Relaxed structures: AlAs0.6875P0.3125/Al0.0625Ga0.9375As on GaAs(001)

Each layer is strained to the substrate's lattice, and an alloy is one quasirandom cell.

A superlattice of the two layers (Al26As42Ga22P6), relaxed in r2SCAN:
96
Lattice="7.9917 0 0 0 7.9917 0 0 0 33.6058" pbc="T T T"
Al 4.035 0.001 0.699
Al 7.952 0 0.698
Al 3.999 3.994 0.655
Al 7.989 3.996 0.652
As 1.996 0.002 2.079
P 5.995 0.002 2.064
As 1.996 3.994 2.061
As 5.996 3.994 2.062
Al 5.995 1.956 3.435
Al 5.998 6.035 3.428
Al 1.996 2.006 3.486
Al 1.994 5.986 3.478
As 4.012 2.002 4.874
As 7.975 2.002 4.878
As 4.012 5.99 4.855
As 7.975 5.99 4.875
Al 4.045 4.006 6.291
Al 7.941 3.997 6.307
Al 3.999 7.981 6.262
Al 7.989 7.991 6.278
As 2.006 4.005 7.67
P 5.985 4.005 7.674
As 2.006 7.982 7.674
As 5.986 7.983 7.677
Al 5.952 2.041 9.021
Al 2.042 1.995 9.067
Al 2.001 5.996 9.102
Al 5.99 5.952 9.057
P 4.013 1.999 10.404
As 7.977 1.999 10.402
P 4.011 5.993 10.401
P 7.976 5.993 10.399
Al 4 3.999 11.714
Al 4.047 7.988 11.732
Al 7.988 4.04 11.752
Al 7.941 7.948 11.768
As 2.009 4.004 13.136
As 5.983 4.004 13.143
As 2.007 7.983 13.112
P 5.984 7.982 13.13
Al 1.998 1.991 14.526
Al 5.994 1.953 14.494
Al 2.008 6.001 14.542
Al 5.983 6.038 14.511
As 4.004 1.987 15.923
As 7.984 1.985 15.922
As 4.004 6.006 15.944
As 7.984 6.007 15.925
Ga 4.005 3.992 17.337
Ga 7.983 3.995 17.33
Al 0 0.001 17.351
Ga 3.996 0.005 17.362
As 1.997 3.994 18.741
As 1.994 0.002 18.762
As 5.998 0.002 18.764
As 5.995 3.994 18.758
Ga 1.998 2.002 20.167
Ga 5.994 1.999 20.174
Ga 1.999 5.99 20.164
Ga 5.993 5.993 20.17
As 0.002 2 21.581
As 3.994 2.001 21.58
As 0.002 5.992 21.577
As 3.994 5.991 21.578
Ga 0.001 -0.001 22.988
Ga 3.995 0 22.988
Ga 0 3.997 22.99
Ga 3.995 3.996 22.99
As 1.998 0 24.4
As 5.993 0 24.4
As 1.999 3.996 24.399
As 5.993 3.996 24.399
Ga 1.998 2 25.808
Ga 5.993 2.001 25.81
Ga 1.998 5.992 25.809
Ga 5.993 5.991 25.81
As 0.001 1.999 27.223
As 3.995 1.999 27.223
As 0.001 5.993 27.222
As 3.995 5.992 27.224
Al 0 -0.001 28.628
Ga 3.996 0 28.635
Ga 0.003 3.996 28.637
Ga 3.993 3.996 28.639
As 1.995 0 30.038
As 5.996 0 30.037
As 5.994 3.996 30.044
As 1.998 3.995 30.059
Ga 1.998 1.986 31.463
Ga 5.994 1.995 31.451
Ga 2 6.005 31.461
Ga 5.991 5.996 31.45
As 4.002 1.987 32.874
As 7.985 1.986 32.872
As 4.002 6.004 32.876
As 7.985 6.006 32.872
